Relaxed structures from a DFT study of the gas-phase oxidative addition Rh(MeCp) + SiH2Cl2 → Rh(SiH2Cl)(MeCp)Cl

They can include metastable forms and fragments. Learned potentials proposed many of the starting structures.

A free molecule (6 C, 2 Cl, 9 H, 1 Rh and 1 Si atoms, singlet), relaxed in ωB97X-D3(BJ):
19
pbc="F F F"
Rh 0.36 0.717 0.779
C 0.663 -1.295 -1.623
H 0.231 -0.59 -2.348
H 0.433 -2.321 -1.956
H 1.755 -1.167 -1.619
C 0.099 -1.062 -0.257
C 0.681 -1.548 1
H 1.662 -2.014 1.093
C -0.159 -1.171 2.033
H 0.033 -1.293 3.1
C -1.307 -0.469 1.457
H -2.143 -0.055 2.021
C -1.207 -0.528 0.048
H -1.932 -0.151 -0.671
Cl 2.377 1.753 0.707
Si -0.119 2.476 -0.634
H 0.11 3.799 -0.008
H 0.606 2.378 -1.923
Cl -2.141 2.538 -1.199

The reactants' complex (6 C, 2 Cl, 9 H, 1 Rh and 1 Si atoms, triplet), relaxed in ωB97X-D3(BJ):
19
pbc="F F F"
Rh 0.707 -0.717 0.836
C -1.734 0.271 -1.226
H -2.293 -0.662 -1.063
H -2.108 1.021 -0.516
H -1.95 0.627 -2.247
C -0.26 0.055 -1.053
C 0.472 -1.14 -1.391
H 0.032 -2.062 -1.773
C 1.855 -0.894 -1.181
H 2.665 -1.605 -1.34
C 1.996 0.443 -0.694
H 2.933 0.933 -0.434
C 0.701 1.035 -0.652
H 0.467 2.046 -0.323
Cl -2.31 -1.176 2.099
Si -0.654 0.02 2.51
H 1.192 -0.057 2.226
H -0.491 -0.127 3.969
Cl -1.22 1.988 2.253
